Relaxed surfaces of GeSi5W4 (Pmma)

Miller indices refer to the conventional cell with roughly a = 4.6 Å, b = 4.6 Å, c = 13.5 Å. A slab's termination, or an adsorbate's site, needn't be the most stable one. Unless it was free, the lattice is the bulk crystal's, which may come from another functional.

A (001) slab (2 Ge, 10 Si and 8 W atoms), relaxed in RPBE:
20
Lattice="4.584 0 0 0 4.5841 0 0 0 26.9906" pbc="T T F"
Ge 0 1.146 7.068
Si 2.292 3.438 7.635
W 2.292 1.146 8.773
W 0 3.438 8.776
Si 0 1.146 9.989
Si 2.292 3.438 10.096
Si 2.292 1.146 11.401
Si 0 3.438 11.397
W 2.292 3.438 12.649
W 0 1.146 12.65
W 2.292 1.146 14.342
W 0 3.438 14.34
Si 0 1.146 15.594
Si 2.292 3.438 15.59
Si 2.292 1.146 16.895
Si 0 3.438 17.001
W 0 1.146 18.215
W 2.292 3.438 18.217
Si 2.292 1.146 19.355
Ge 0 3.438 19.923

A (001) slab with C added as an adsorbate (1 C, 4 Ge, 20 Si and 16 W atoms), relaxed in RPBE with the first 20 atoms held:
41
Lattice="4.584 4.5841 0 -4.584 4.5841 0 0 0 26.9906" pbc="T T F"
Ge 0 1.146 5.818
Ge 0 5.73 5.818
Si -2.292 3.438 6.385
Si 2.292 3.438 6.385
W 0 3.438 7.526
W -2.292 5.73 7.523
W 2.292 5.73 7.523
W 0 8.022 7.526
Si 0 1.146 8.739
Si 0 5.73 8.739
Si -2.292 3.438 8.846
Si 2.292 3.438 8.846
Si 0 3.438 10.147
Si 0 8.022 10.147
Si -2.292 5.73 10.151
Si 2.292 5.73 10.151
W 0 1.146 11.4
W -2.292 3.438 11.399
W 2.292 3.438 11.399
W 0 5.73 11.4
W 0.004 3.434 13.092
W -2.294 5.731 13.084
W 2.295 5.726 13.085
W -0.003 8.023 13.098
Si -0.007 1.146 14.35
Si -2.292 3.432 14.335
Si 2.29 3.442 14.349
Si 0.005 5.73 14.336
Si -2.29 5.727 15.653
Si 2.319 5.7 15.686
Si -0.022 8.043 15.748
Si 0.002 3.432 15.758
W 0.001 1.154 17.008
W -2.309 3.414 16.96
W 2.281 3.435 17.003
W 0.023 5.746 16.965
Si -2.291 5.726 18.116
Si 2.441 5.581 18.376
C 1.172 6.854 18.428
Ge 0.06 3.375 18.705
Ge -0.182 8.182 18.938

A (001) slab with O added as an adsorbate (4 Ge, 1 O, 20 Si and 16 W atoms), relaxed in RPBE with the first 20 atoms held:
41
Lattice="4.584 4.5841 0 -4.584 4.5841 0 0 0 26.9906" pbc="T T F"
Ge 0 1.146 5.818
Ge 0 5.73 5.818
Si -2.292 3.438 6.385
Si 2.292 3.438 6.385
W 0 3.438 7.526
W -2.292 5.73 7.523
W 2.292 5.73 7.523
W 0 8.022 7.526
Si 0 1.146 8.739
Si 0 5.73 8.739
Si -2.292 3.438 8.846
Si 2.292 3.438 8.846
Si 0 3.438 10.147
Si 0 8.022 10.147
Si -2.292 5.73 10.151
Si 2.292 5.73 10.151
W 0 1.146 11.4
W -2.292 3.438 11.399
W 2.292 3.438 11.399
W 0 5.73 11.4
W 0.001 3.437 13.065
W -2.294 5.732 13.065
W 2.291 5.731 13.051
W 0.001 8.021 13.079
Si -0.008 1.14 14.337
Si -2.294 3.429 14.336
Si 2.296 3.445 14.334
Si 0.009 5.731 14.338
Si -2.291 5.728 15.637
Si -0.014 3.45 15.741
Si 2.305 5.717 15.656
Si -0.005 8.027 15.792
W -0.002 1.173 16.943
W -2.279 3.42 16.933
W 2.261 3.439 16.939
W 0.018 5.718 16.937
Si -2.287 5.725 18.089
Si 2.23 5.792 18.297
Ge -0.038 3.475 18.712
Ge 3.956 4.069 19.305
O 2.612 5.398 19.864

A (001) slab with O added as an adsorbate (4 Ge, 1 O, 20 Si and 16 W atoms), relaxed in RPBE with the first 20 atoms held:
41
Lattice="4.584 4.5841 0 -4.584 4.5841 0 0 0 26.9906" pbc="T T F"
Ge 0 1.146 5.818
Ge 0 5.73 5.818
Si -2.292 3.438 6.385
Si 2.292 3.438 6.385
W 0 3.438 7.526
W -2.292 5.73 7.523
W 2.292 5.73 7.523
W 0 8.022 7.526
Si 0 1.146 8.739
Si 0 5.73 8.739
Si -2.292 3.438 8.846
Si 2.292 3.438 8.846
Si 0 3.438 10.147
Si 0 8.022 10.147
Si -2.292 5.73 10.151
Si 2.292 5.73 10.151
W 0 1.146 11.4
W -2.292 3.438 11.399
W 2.292 3.438 11.399
W 0 5.73 11.4
W 0 3.438 13.07
W -2.292 5.73 13.055
W 2.292 5.73 13.063
W 0 8.022 13.07
Si 0.004 1.146 14.339
Si -2.292 3.442 14.337
Si 2.292 3.434 14.337
Si -0.004 5.73 14.339
Si 2.292 5.73 15.648
Si 0 3.438 15.75
Si -2.292 5.73 15.667
Si 0 8.022 15.75
W 0.019 1.146 16.937
W 2.292 3.419 16.934
W -2.292 3.457 16.934
W -0.019 5.73 16.937
Si 2.292 5.73 18.1
Si -2.292 5.73 18.375
Ge 0 3.438 18.706
Ge 0 8.022 18.706
O -2.292 5.73 19.949

A (001) slab (4 Ge, 20 Si and 16 W atoms), relaxed in RPBE with the first 20 atoms held:
40
Lattice="4.584 4.5841 0 -4.584 4.5841 0 0 0 26.9906" pbc="T T F"
Ge 0 1.146 5.818
Ge 0 5.73 5.818
Si -2.292 3.438 6.385
Si 2.292 3.438 6.385
W 0 3.438 7.526
W -2.292 5.73 7.523
W 2.292 5.73 7.523
W 0 8.022 7.526
Si 0 1.146 8.739
Si 0 5.73 8.739
Si -2.292 3.438 8.846
Si 2.292 3.438 8.846
Si 0 3.438 10.147
Si 0 8.022 10.147
Si -2.292 5.73 10.151
Si 2.292 5.73 10.151
W 0 1.146 11.4
W -2.292 3.438 11.399
W 2.292 3.438 11.399
W 0 5.73 11.4
W 0 3.438 13.088
W -2.292 5.73 13.09
W 2.292 5.73 13.09
W 0 8.023 13.088
Si 0 1.146 14.343
Si -2.292 3.439 14.339
Si 2.292 3.438 14.339
Si 0 5.73 14.343
Si -2.292 5.731 15.644
Si 2.292 5.731 15.644
Si 0 3.439 15.752
Si 0 8.023 15.753
W 0 1.147 16.964
W -2.292 3.44 16.965
W 2.292 3.44 16.966
W 0 5.731 16.964
Si -2.291 5.731 18.097
Si 2.292 5.732 18.098
Ge 0.001 3.439 18.665
Ge -0.001 8.025 18.665
